Relaxed point defects in Mg4HgS5 (R3m)

Each is one defect in a periodic cell, named by the atoms that it adds and removes. Nearby atoms may have rearranged, and its site needn't be the most stable one. Unless it was free, the lattice is the bulk crystal's, which may come from another functional.

Hg in place of one S atom (Hg8Mg28S34, charge +3, atomic moments summing to 0.6 μB), loosely relaxed in r2SCAN:
70
Lattice="-8.088 -7.0044 0 2.022 -10.5066 0 0 -2.3348 16.4773" pbc="T T T"
Mg -4.095 -14.081 0.065
Mg 1.89 -10.613 0.129
Mg -2.031 -10.55 0.121
Mg 0.001 -7.082 0.069
Mg -2.074 -3.599 0.137
Mg -3.965 -7.105 0.184
Mg -6.098 -10.582 0.535
S -6.083 -15.273 0.762
S -4.046 -11.744 0.808
S -6.096 -8.207 0.767
S -4.112 -4.758 0.774
S -0.042 -4.758 0.835
S -0.072 -11.794 0.86
S -1.974 -8.249 0.873
Mg -6.085 -15.219 3.246
Mg -4.02 -11.752 3.308
Mg -0.006 -11.747 3.315
Mg -6.092 -8.197 3.295
Mg -2.029 -8.24 3.323
Mg -0.039 -4.757 3.323
Mg -4.07 -4.728 3.254
S -6.068 -12.888 4.023
S -2.017 -12.922 4.042
S -4.079 -9.403 4.004
S 0.004 -9.401 4
S -6.089 -5.875 3.995
S -2.063 -5.898 4.03
S 0.007 -2.412 4.03
Mg -4.049 -16.371 6.428
Mg -0.009 -9.366 6.418
Mg -6.061 -12.874 6.473
Mg -2.009 -12.907 6.474
Mg -4.064 -9.382 6.451
Mg -2.031 -5.87 6.463
Mg 0 -2.39 6.476
S -6.078 -17.54 7.186
S -2.024 -10.551 7.194
S -4.055 -7.041 7.224
S -0.003 -7.042 7.23
S -4.04 -14.054 7.256
S -6.064 -10.538 7.325
S -2.012 -3.552 7.302
Mg -6.155 -17.477 9.566
Mg -1.997 -10.544 9.584
Mg 0.026 -7.053 9.634
Mg -4.003 -6.994 9.617
Mg -4.043 -14.085 9.66
Mg -6.123 -10.551 9.737
Mg -2.028 -3.561 9.72
S -4.049 -11.707 10.41
S -2.026 -8.227 10.402
S -6.106 -8.119 10.405
S -6.058 -15.189 10.522
S -2.027 -15.216 10.547
S 0.007 -11.707 10.456
S 0 -4.741 10.51
Hg -4.275 -17.394 12.415
Hg -3.344 -11.922 12.677
Hg 0.249 -11.356 12.899
Hg -2.034 -8.273 12.852
Hg -6.388 -14.454 13.038
Hg -0.067 -5.159 12.997
Hg -1.806 -15.129 13.071
Hg -6.051 -9.544 13.928
S -4.212 -15.793 14.094
S -1.69 -12.824 14.127
S 0.068 -9.209 14.064
S -2.101 -6.087 14.143
S -0.275 -2.674 14.084
S -3.762 -9.714 14.172

Hg in place of one S atom (Hg8Mg28S34, charge -1, atomic moments summing to 0.6 μB), relaxed in r2SCAN:
70
Lattice="-8.088 -7.0044 0 2.022 -10.5066 0 0 -2.3348 16.4773" pbc="T T T"
Mg -6.04 -10.414 0.561
S -6.045 -15.179 0.742
S 0.031 -11.689 0.749
S -1.966 -8.143 0.728
S -4.043 -4.681 0.746
S -3.972 -11.668 0.81
S -0.006 -4.685 0.884
S -6.023 -7.998 1.055
Mg -6.051 -15.16 3.189
Mg 0.041 -11.675 3.188
Mg -2.006 -8.173 3.182
Mg -4.05 -4.674 3.191
Mg -3.98 -11.687 3.264
Mg -0.036 -4.7 3.317
Mg -6.047 -8.092 3.449
S -6.042 -12.825 4.003
S -1.965 -12.85 3.996
S -4.008 -9.343 4.044
S 0.024 -9.341 3.963
S -2.063 -5.862 4.033
S 0.01 -2.346 4.049
S -4.041 -16.258 4.101
Mg -2.012 -12.825 6.444
Mg 0.039 -9.354 6.417
Mg -4.038 -16.322 6.538
Mg -6.058 -12.835 6.468
Mg -4.01 -9.336 6.503
Mg -2.058 -5.843 6.488
Mg -0.014 -2.356 6.5
S -0.011 -7.02 7.149
S -6.051 -17.536 7.239
S -4.023 -13.982 7.216
S -6.05 -10.495 7.223
S -1.973 -10.496 7.221
S -2.053 -3.502 7.241
S -4.052 -7.011 7.312
Mg 0.001 -7.063 9.606
Mg -6.034 -17.541 9.719
Mg -4.055 -14.01 9.674
Mg -6.032 -10.481 9.702
Mg -1.974 -10.49 9.694
Mg -2.095 -3.47 9.712
Mg -4.056 -7.007 9.798
S -0.031 -4.674 10.17
S -6.075 -15.202 10.297
S -4 -11.656 10.315
S -2.045 -15.167 10.517
S 0.022 -11.658 10.48
S -6.057 -8.189 10.536
S -2.011 -8.179 10.49
Hg -0.232 -5.341 12.641
Hg -4.127 -12.482 12.842
Hg -6.01 -14.446 12.94
Hg 0.288 -11.434 13.085
Hg -2.163 -8.567 13.09
Hg -2.067 -15.146 13.175
Hg -6.052 -8.18 13.222
S 0.203 -9.06 13.939
S -4.189 -16.313 13.971
S -1.822 -12.725 13.963
S -4.164 -9.765 13.976
S -2.227 -6.12 14.049
S -0.019 -2.539 13.963
Hg -6.431 -11.863 14.634
Mg -4.035 -16.341 16.391
Mg -1.97 -12.814 16.389
Mg -8.049 -9.364 16.406
Mg -4.029 -9.364 16.408
Mg 0.064 -9.3 16.386
Mg -1.999 -5.853 16.452

Hg in place of one S atom (Hg8Mg28S34, charge -3, atomic moments summing to 0.6 μB), relaxed in r2SCAN:
70
Lattice="-8.088 -7.0044 0 2.022 -10.5066 0 0 -2.3348 16.4773" pbc="T T T"
Mg -6.075 -10.481 0.23
S -4.027 -4.59 0.743
S -5.989 -15.144 0.759
S 0.064 -11.626 0.752
S -1.946 -8.087 0.76
S -3.899 -11.58 0.937
S -5.955 -8.061 0.934
S -0.061 -4.69 0.97
Mg -6.03 -15.128 3.181
Mg 0.045 -11.653 3.171
Mg -1.985 -8.127 3.184
Mg -4.043 -4.621 3.171
Mg -3.979 -11.623 3.323
Mg -6.021 -8.101 3.328
Mg -0.019 -4.668 3.346
S -6.028 -12.809 4.035
S -1.955 -12.813 4.025
S 0.038 -9.317 3.956
S -2.073 -5.817 4.039
S 0.027 -2.302 4.036
S -4.025 -16.269 4.059
S -3.984 -9.276 4.065
Mg 0.027 -9.35 6.409
Mg -4.055 -16.308 6.512
Mg -6.065 -12.832 6.491
Mg -2.016 -12.795 6.465
Mg -4.006 -9.286 6.506
Mg -2.082 -5.803 6.481
Mg -0.005 -2.346 6.485
S -0.047 -7.01 7.08
S -6.064 -17.532 7.204
S -4.019 -13.969 7.199
S -6.032 -10.475 7.163
S -1.989 -10.467 7.227
S -2.056 -3.47 7.215
S -4.068 -6.97 7.305
Mg -0.07 -7.034 9.55
Mg -6.083 -17.526 9.71
Mg -4.076 -13.982 9.692
Mg -6.075 -10.522 9.652
Mg -2.056 -10.476 9.727
Mg -2.077 -3.496 9.719
Mg -4.077 -6.983 9.805
S -6.102 -15.187 10.147
S -0.043 -4.667 10.101
S -4.051 -11.653 10.328
S -0.035 -11.662 10.412
S -6.093 -8.201 10.428
S -2.064 -15.146 10.472
S -2.055 -8.16 10.47
Hg -6.983 -13.304 12.185
Hg -0.046 -11.506 13.024
Hg -6.075 -8.254 13.085
Hg -1.984 -15.097 13.164
Hg -4.56 -12.113 13.19
Hg -2.116 -8.208 13.206
S -4.002 -16.413 13.904
S -0.113 -2.284 13.947
S -2.07 -12.72 14.014
S -4.086 -9.556 14.014
S 0.089 -9.196 13.964
S -1.988 -5.819 13.961
Hg -5.796 -14.493 14.624
Hg -7.507 -11.837 14.626
Mg -4.026 -16.216 16.343
Mg -1.952 -12.759 16.431
Mg -7.994 -9.324 16.367
Mg -3.992 -9.273 16.421
Mg 0.101 -9.261 16.382
Mg -1.957 -5.802 16.386

One Hg vacancy (Hg15Mg64S80, charge -2), relaxed in r2SCAN:
159
Lattice="-16.176 0 0 -8.088 -14.0088 0 -8.088 4.6696 16.4773" pbc="T T T"
S -20.21 -11.668 0.775
S -16.176 -11.677 0.791
S -12.146 -11.667 0.771
S -8.09 -11.672 0.78
S -18.201 -8.169 0.792
S -14.149 -8.168 0.794
S -10.105 -8.173 0.8
S -6.069 -8.173 0.799
S -16.175 -4.681 0.772
S -12.129 -4.665 0.799
S -8.087 -4.671 0.802
S -4.044 -4.667 0.798
S -14.15 -1.167 0.779
S -10.111 -1.17 0.799
S -6.064 -1.171 0.798
S -2.025 -1.169 0.778
Mg -24.266 -11.676 3.232
Mg -20.213 -11.669 3.224
Mg -16.177 -11.672 3.226
Mg -12.143 -11.669 3.221
Mg -22.243 -8.171 3.246
Mg -18.197 -8.172 3.227
Mg -14.156 -8.172 3.228
Mg -10.11 -8.172 3.247
Mg -20.221 -4.669 3.245
Mg -16.176 -4.678 3.222
Mg -12.131 -4.668 3.246
Mg -18.198 -1.166 3.231
Mg -14.156 -1.165 3.232
Mg -10.11 -1.168 3.246
Mg -6.067 -1.169 3.246
Mg -8.088 -4.67 3.253
S -22.238 -12.837 4.031
S -18.198 -12.84 4.04
S -14.156 -12.841 4.04
S -10.118 -12.838 4.029
S -20.219 -9.339 4.041
S -16.177 -9.339 4.037
S -12.134 -9.34 4.04
S -8.088 -9.346 4.039
S -18.197 -5.837 4.04
S -14.155 -5.836 4.04
S -10.112 -5.837 4.048
S -6.065 -5.838 4.048
S -16.177 -2.339 4.029
S -12.139 -2.33 4.039
S -8.089 -2.333 4.048
S -4.038 -2.331 4.039
Mg -24.263 -9.339 6.499
Mg -20.222 -9.334 6.497
Mg -16.176 -9.34 6.488
Mg -12.129 -9.336 6.496
Mg -22.254 -5.829 6.516
Mg -18.203 -5.837 6.496
Mg -14.148 -5.838 6.496
Mg -10.097 -5.83 6.515
Mg -20.221 -2.335 6.499
Mg -16.176 -2.34 6.488
Mg -12.132 -2.335 6.499
Mg -8.088 -2.35 6.517
Mg -18.204 1.17 6.489
Mg -14.148 1.171 6.491
Mg -10.106 1.162 6.497
Mg -6.07 1.161 6.497
S -26.287 -10.51 7.285
S -22.239 -10.508 7.287
S -18.197 -10.507 7.28
S -14.154 -10.507 7.28
S -24.263 -7.021 7.282
S -20.221 -7.003 7.289
S -16.176 -7.006 7.279
S -12.13 -7.004 7.288
S -22.227 -3.493 7.285
S -18.195 -3.503 7.285
S -14.157 -3.503 7.285
S -10.125 -3.494 7.283
S -20.219 0.003 7.287
S -16.176 0 7.266
S -12.132 0.003 7.286
S -8.088 -0.003 7.292
Mg -18.199 -10.509 9.745
Mg -14.153 -10.509 9.744
Mg -16.176 -7.004 9.744
Mg -16.176 0.001 9.732
Mg -26.284 -10.485 9.759
Mg -22.243 -10.483 9.761
Mg -20.251 -6.986 9.766
Mg -12.101 -6.989 9.765
Mg -24.262 -6.92 9.785
Mg -22.315 -3.541 9.789
Mg -18.219 -3.512 9.759
Mg -14.135 -3.513 9.758
Mg -10.039 -3.544 9.787
Mg -20.24 -0.014 9.762
Mg -12.113 -0.014 9.76
Mg -8.087 -0.038 9.77
S -26.275 -8.173 10.513
S -22.25 -8.171 10.518
S -18.204 -8.17 10.481
S -14.148 -8.17 10.48
S -24.264 -4.67 10.527
S -20.224 -4.661 10.515
S -16.177 -4.668 10.483
S -12.13 -4.664 10.513
S -22.237 -1.174 10.522
S -18.194 -1.165 10.478
S -14.158 -1.166 10.477
S -10.115 -1.177 10.518
S -20.217 2.333 10.484
S -16.175 2.331 10.478
S -12.134 2.332 10.484
S -8.088 2.327 10.482
Hg -18.226 -1.185 13.039
Hg -14.109 -1.188 13.039
Hg -16.167 2.381 13.04
Hg -18.22 -8.155 13.054
Hg -14.119 -8.161 13.051
Hg -26.224 -7.945 13.111
Hg -22.274 -7.935 13.122
Hg -20.436 -4.739 13.117
Hg -16.18 -4.677 13.052
Hg -11.93 -4.75 13.113
Hg -22.405 -1.312 13.132
Hg -9.93 -1.324 13.121
Hg -20.218 2.346 13.053
Hg -12.119 2.342 13.053
Hg -8.087 2.297 13.053
S -28.252 -9.317 14.019
S -24.257 -9.334 14.04
S -20.27 -9.319 14.018
S -16.174 -9.343 14.023
S -18.244 -5.804 14.02
S -14.123 -5.81 14.02
S -26.013 -5.671 14.005
S -22.536 -5.658 14
S -24.254 -2.671 14.002
S -20.213 -2.334 14.044
S -16.172 -2.325 14.036
S -12.128 -2.341 14.04
S -22.228 1.12 14.021
S -10.119 1.11 14.018
S -18.184 1.164 14.036
S -14.16 1.161 14.036
Mg -26.273 -5.828 16.393
Mg -22.259 -5.824 16.388
Mg -24.263 -2.352 16.39
Mg -28.301 -9.333 16.457
Mg -24.264 -9.336 16.467
Mg -20.227 -9.334 16.457
Mg -16.176 -9.34 16.463
Mg -18.207 -5.835 16.458
Mg -14.148 -5.836 16.459
Mg -20.221 -2.336 16.47
Mg -16.175 -2.336 16.474
Mg -12.129 -2.337 16.466
Mg -22.242 1.162 16.459
Mg -18.196 1.168 16.474
Mg -14.153 1.166 16.474
Mg -10.108 1.159 16.457
